Relaxed crystal structures

PrZn3MnN4 (P-42m), relaxed in r2SCAN:
{"group": "P-42m", "cell": {"a": 5.007, "c": 5.059}, "sites": [["Pr", "1a", 0, 0, 0], ["Zn", "1b", 0.5, 0.5, 0.5], ["Zn", "2f", 0.5, 0, 0.5], ["Mn", "1d", 0.5, 0.5, 0], ["N", "4n", 0.2783, 0.2783, 0.2622]]}

PrZn3MnN4 (P3m1), relaxed in r2SCAN:
{"group": "P3m1", "cell": {"a": 3.452, "c": 11.189}, "sites": [["Pr", "1a", 0, 0, 0], ["N", "1b", "1/3", "2/3", 0.1371], ["Zn", "1c", "2/3", "1/3", 0.214], ["N", "1c", "2/3", "1/3", 0.3919], ["Mn", "1b", "1/3", "2/3", 0.424], ["Zn", "1c", "2/3", "1/3", 0.6001], ["N", "1b", "1/3", "2/3", 0.6066], ["Zn", "1b", "1/3", "2/3", 0.7856], ["N", "1c", "2/3", "1/3", 0.8628]]}

PrZn3MnN4 (Pm), relaxed in r2SCAN:
{"group": "Pm", "cell": {"a": 8.201, "b": 6.551, "c": 8.336, "beta": 90.35}, "sites": [["Pr", "1a", 0, 0, 0], ["Pr", "1b", 0.0042, 0.5, 0.9848], ["Pr", "2c", 0.4862, 0.2534, 0.5216], ["Zn", "1a", 0.3508, 0, 0.192], ["Zn", "1a", 0.6324, 0, 0.8614], ["Zn", "1b", 0.1662, 0.5, 0.652], ["Zn", "1b", 0.8114, 0.5, 0.3793], ["Zn", "2c", 0.1332, 0.2454, 0.3481], ["Zn", "2c", 0.3296, 0.2504, 0.8759], ["Zn", "2c", 0.6599, 0.265, 0.1472], ["Zn", "2c", 0.8559, 0.2487, 0.675], ["Mn", "1a", 0.1702, 0, 0.6537], ["Mn", "1a", 0.8003, 0, 0.3581], ["Mn", "1b", 0.3492, 0.5, 0.1864], ["Mn", "1b", 0.6372, 0.5, 0.8415], ["N", "1a", 0.2627, 0, 0.4294], ["N", "1a", 0.4177, 0, 0.7592], ["N", "1a", 0.5962, 0, 0.2666], ["N", "1a", 0.7495, 0, 0.5667], ["N", "1b", 0.2448, 0.5, 0.4274], ["N", "1b", 0.413, 0.5, 0.7556], ["N", "1b", 0.5743, 0.5, 0.2738], ["N", "1b", 0.7357, 0.5, 0.6041], ["N", "2c", 0.0761, 0.2492, 0.7703], ["N", "2c", 0.2389, 0.2516, 0.0975], ["N", "2c", 0.7519, 0.2526, 0.9311], ["N", "2c", 0.9003, 0.2267, 0.2854]]}

PrZn3MnN4 (P1), relaxed in r2SCAN:
{"group": "P1", "cell": {"a": 7.665, "b": 7.618, "c": 9.871, "alpha": 49.58, "beta": 49.77, "gamma": 64.29}, "sites": [["Pr", "1a", 0, 0, 0], ["Pr", "1a", 0.0088, 0.0048, 0.3252], ["Pr", "1a", 0.0183, 0.0109, 0.6519], ["Mn", "1a", 0.551, 0.1756, 0.638], ["Mn", "1a", 0.5526, 0.2016, 0.9603], ["Mn", "1a", 0.4779, 0.8363, 0.3403], ["Zn", "1a", 0.5569, 0.2063, 0.2847], ["Zn", "1a", 0.8363, 0.5435, 0.8106], ["Zn", "1a", 0.827, 0.5418, 0.1502], ["Zn", "1a", 0.8285, 0.5375, 0.4832], ["Zn", "1a", 0.4889, 0.8143, 0.6729], ["Zn", "1a", 0.4891, 0.8139, 0.0224], ["Zn", "1a", 0.2366, 0.5011, 0.13], ["Zn", "1a", 0.2052, 0.4895, 0.4888], ["Zn", "1a", 0.2045, 0.4917, 0.8168], ["N", "1a", 0.6775, 0.8768, 0.7224], ["N", "1a", 0.6921, 0.8602, 0.0576], ["N", "1a", 0.6943, 0.8522, 0.3915], ["N", "1a", 0.1638, 0.701, 0.5677], ["N", "1a", 0.1792, 0.6934, 0.8972], ["N", "1a", 0.1823, 0.6896, 0.2306], ["N", "1a", 0.343, 0.1805, 0.2417], ["N", "1a", 0.3817, 0.1921, 0.5625], ["N", "1a", 0.3809, 0.1925, 0.867], ["N", "1a", 0.8158, 0.327, 0.4284], ["N", "1a", 0.8652, 0.3394, 0.7314], ["N", "1a", 0.8633, 0.3434, 0.0645]]}

PrZn3MnN4 (P21/m), relaxed in r2SCAN:
{"group": "P2_1/m", "cell": {"a": 8.178, "b": 3.302, "c": 8.326, "beta": 87.93}, "sites": [["Pr", "2e", 0.7327, 0.25, 0.7155], ["Mn", "2e", 0.9365, 0.25, 0.1069], ["Zn", "2e", 0.3955, 0.25, 0.9223], ["Zn", "2e", 0.5853, 0.25, 0.3796], ["Zn", "2e", 0.1046, 0.25, 0.5996], ["N", "2e", 0.153, 0.25, -0.0374], ["N", "2e", 0.4814, 0.25, 0.1671], ["N", "2e", 0.3292, 0.25, 0.5091], ["N", "2e", 0.0172, 0.25, 0.3191]]}

PrZn3MnN4 (P2/m), relaxed in r2SCAN:
{"group": "P2/m", "cell": {"a": 11.568, "b": 3.295, "c": 11.645, "beta": 90.46}, "sites": [["Pr", "2m", 0.2352, 0, 0.2575], ["Pr", "2n", 0.253, 0.5, 0.7317], ["Zn", "2m", 0.0212, 0, 0.8416], ["Zn", "2m", 0.1566, 0, 0.51], ["Zn", "2m", 0.4943, 0, 0.6561], ["Zn", "2n", 0.0063, 0.5, 0.3478], ["Zn", "2n", 0.1486, 0.5, 0.0112], ["Zn", "2n", 0.3503, 0.5, 0.4784], ["Mn", "2m", 0.3361, 0, 0.9721], ["Mn", "2n", 0.4818, 0.5, 0.1501], ["N", "2m", 0.0948, 0, 0.6679], ["N", "2m", 0.1833, 0, 0.9128], ["N", "2m", 0.3421, 0, 0.5796], ["N", "2m", 0.4167, 0, 0.8349], ["N", "2n", 0.0791, 0.5, 0.1621], ["N", "2n", 0.1656, 0.5, 0.409], ["N", "2n", 0.3366, 0.5, 0.0618], ["N", "2n", 0.4055, 0.5, 0.313]]}

PrZn3MnN4 (C2/m), relaxed in r2SCAN:
{"group": "C2/m", "cell": {"a": 11.516, "b": 3.298, "c": 11.765, "beta": 89.65}, "sites": [["Pr", "4i", 0.7605, 0, 0.269], ["Mn", "4i", 0.3383, 0, 0.0188], ["Zn", "4i", 0.0129, 0, 0.1531], ["Zn", "4i", 0.4947, 0, 0.3435], ["Zn", "4i", 0.1507, 0, 0.4827], ["N", "4i", 0.1595, 0, 0.063], ["N", "4i", 0.4062, 0, 0.1654], ["N", "4i", 0.0948, 0, 0.3214], ["N", "4i", 0.3399, 0, 0.4174]]}

PrZn3MnN4 (P-1), relaxed in r2SCAN:
{"group": "P-1", "cell": {"a": 8.17, "b": 6.611, "c": 8.333, "alpha": 89.99, "beta": 87.71, "gamma": 90.01}, "sites": [["Pr", "2i", 0.7329, 0.1259, 0.714], ["Pr", "2i", 0.7318, 0.6245, 0.7136], ["Mn", "2i", 0.9368, 0.1307, 0.1027], ["Mn", "2i", 0.9375, 0.6187, 0.1111], ["Zn", "2i", 0.3946, 0.1247, 0.9218], ["Zn", "2i", 0.3966, 0.6253, 0.9237], ["Zn", "2i", 0.5841, 0.1254, 0.379], ["Zn", "2i", 0.5868, 0.6246, 0.3786], ["Zn", "2i", 0.1077, 0.1214, 0.6094], ["Zn", "2i", 0.102, 0.6285, 0.5959], ["N", "2i", 0.1499, 0.1263, 0.9495], ["N", "2i", 0.1551, 0.6238, 0.9712], ["N", "2i", 0.4795, 0.1249, 0.1664], ["N", "2i", 0.4822, 0.625, 0.1675], ["N", "2i", 0.3286, 0.1243, 0.5104], ["N", "2i", 0.3296, 0.6256, 0.5105], ["N", "2i", 0.0186, 0.1253, 0.3126], ["N", "2i", 0.0177, 0.6255, 0.3239]]}

PrZn3MnN4 (P21/m), relaxed in r2SCAN:
{"group": "P2_1/m", "cell": {"a": 5.917, "b": 3.44, "c": 11.296, "beta": 89.87}, "sites": [["Pr", "2e", 0.7493, 0.25, 0.0001], ["N", "2e", 0.0822, 0.25, 0.1358], ["N", "2e", 0.5841, 0.75, 0.1376], ["Zn", "2e", 0.4147, 0.25, 0.2134], ["Zn", "2e", 0.9158, 0.75, 0.2127], ["N", "2e", 0.4037, 0.25, 0.3891], ["N", "2e", 0.9261, 0.75, 0.3917], ["Mn", "2e", 0.0797, 0.25, 0.4137], ["Zn", "2e", 0.5732, 0.75, 0.4111]]}

PrZn3MnN4 (I4/m), relaxed in r2SCAN:
{"group": "I4/m", "cell": {"a": 11.629, "c": 6.576}, "sites": [["Pr", "4e", 0, 0, 0.2603], ["Pr", "4c", 0, 0.5, 0], ["Mn", "8h", 0.7705, 0.0828, 0], ["Zn", "8h", 0.7636, 0.0898, 0.5], ["Zn", "16i", 0.2645, 0.1015, 0.26], ["N", "8h", 0.8361, 0.9204, 0], ["N", "8h", 0.8388, 0.9165, 0.5], ["N", "16i", 0.3322, 0.9204, 0.24]]}

PrZn3MnN4 (P21/m), relaxed in r2SCAN:
{"group": "P2_1/m", "cell": {"a": 8.228, "b": 3.287, "c": 16.501, "beta": 89.83}, "sites": [["Pr", "2e", 0.7298, 0.25, 0.8623], ["Pr", "2e", 0.7729, 0.25, 0.3679], ["Mn", "2e", 0.9329, 0.25, 0.0526], ["Mn", "2e", 0.3954, 0.25, 0.4654], ["Zn", "2e", 0.3942, 0.25, 0.9597], ["Zn", "2e", 0.9104, 0.25, 0.5529], ["Zn", "2e", 0.5929, 0.25, 0.1945], ["Zn", "2e", 0.5698, 0.25, 0.6945], ["Zn", "2e", 0.1193, 0.25, 0.2963], ["Zn", "2e", 0.1013, 0.25, 0.7934], ["N", "2e", 0.1552, 0.25, 0.986], ["N", "2e", 0.516, 0.25, 0.5775], ["N", "2e", 0.0121, 0.25, 0.159], ["N", "2e", 0.1768, 0.25, 0.5048], ["N", "2e", 0.4891, 0.25, 0.0848], ["N", "2e", -0.0005, 0.25, 0.6646], ["N", "2e", 0.336, 0.25, 0.2495], ["N", "2e", 0.3242, 0.25, 0.7456]]}

PrZn3GaN4 (P21/m), no spin, relaxed in r2SCAN:
{"group": "P2_1/m", "cell": {"a": 5.955, "b": 3.424, "c": 11.299, "beta": 89.79}, "sites": [["Pr", "2e", 0.7504, 0.25, -0.0018], ["N", "2e", 0.0798, 0.25, 0.1385], ["N", "2e", 0.5846, 0.75, 0.1349], ["Zn", "2e", 0.4188, 0.25, 0.2111], ["Zn", "2e", 0.9128, 0.75, 0.2133], ["N", "2e", 0.4095, 0.25, 0.3858], ["N", "2e", 0.9285, 0.75, 0.3954], ["Ga", "2e", 0.0952, 0.25, 0.4129], ["Zn", "2e", 0.5738, 0.75, 0.4076]]}

PrZn3GaN4 (P21/m), no spin, relaxed in r2SCAN:
{"group": "P2_1/m", "cell": {"a": 8.147, "b": 3.309, "c": 8.504, "beta": 85.7}, "sites": [["Pr", "2e", 0.7214, 0.25, 0.7059], ["Ga", "2e", 0.9466, 0.25, 0.1211], ["Zn", "2e", 0.3899, 0.25, 0.9301], ["Zn", "2e", 0.588, 0.25, 0.3758], ["Zn", "2e", 0.0988, 0.25, 0.5901], ["N", "2e", 0.1454, 0.25, -0.0431], ["N", "2e", 0.4859, 0.25, 0.1674], ["N", "2e", 0.3324, 0.25, 0.5144], ["N", "2e", 0.0252, 0.25, 0.3274]]}

PrZn3MnN4 (C2/m), relaxed in r2SCAN:
{"group": "C2/m", "cell": {"a": 25.87, "b": 3.346, "c": 11.657, "beta": 116.12}, "sites": [["Pr", "4i", 0.1319, 0, 0.3665], ["Pr", "4i", 0.3675, 0, 0.0994], ["Zn", "4i", 0.0798, 0, 0.0709], ["Zn", "4i", 0.1729, 0, 0.6758], ["Zn", "4i", 0.2494, 0, 0.1034], ["Zn", "4i", 0.2606, 0, 0.4176], ["Zn", "4i", 0.3216, 0, 0.8093], ["Zn", "4i", 0.499, 0, 0.8549], ["Mn", "4i", 0.021, 0, 0.6825], ["Mn", "4i", 0.4252, 0, 0.4657], ["N", "4i", 0.0469, 0, 0.876], ["N", "4i", 0.055, 0, 0.4443], ["N", "4i", 0.1695, 0, 0.0871], ["N", "4i", 0.2012, 0, 0.8615], ["N", "4i", 0.2895, 0, 0.6239], ["N", "4i", 0.3412, 0, 0.4325], ["N", "4i", 0.4188, 0, 0.8244], ["N", "4i", 0.4453, 0, 0.3259]]}
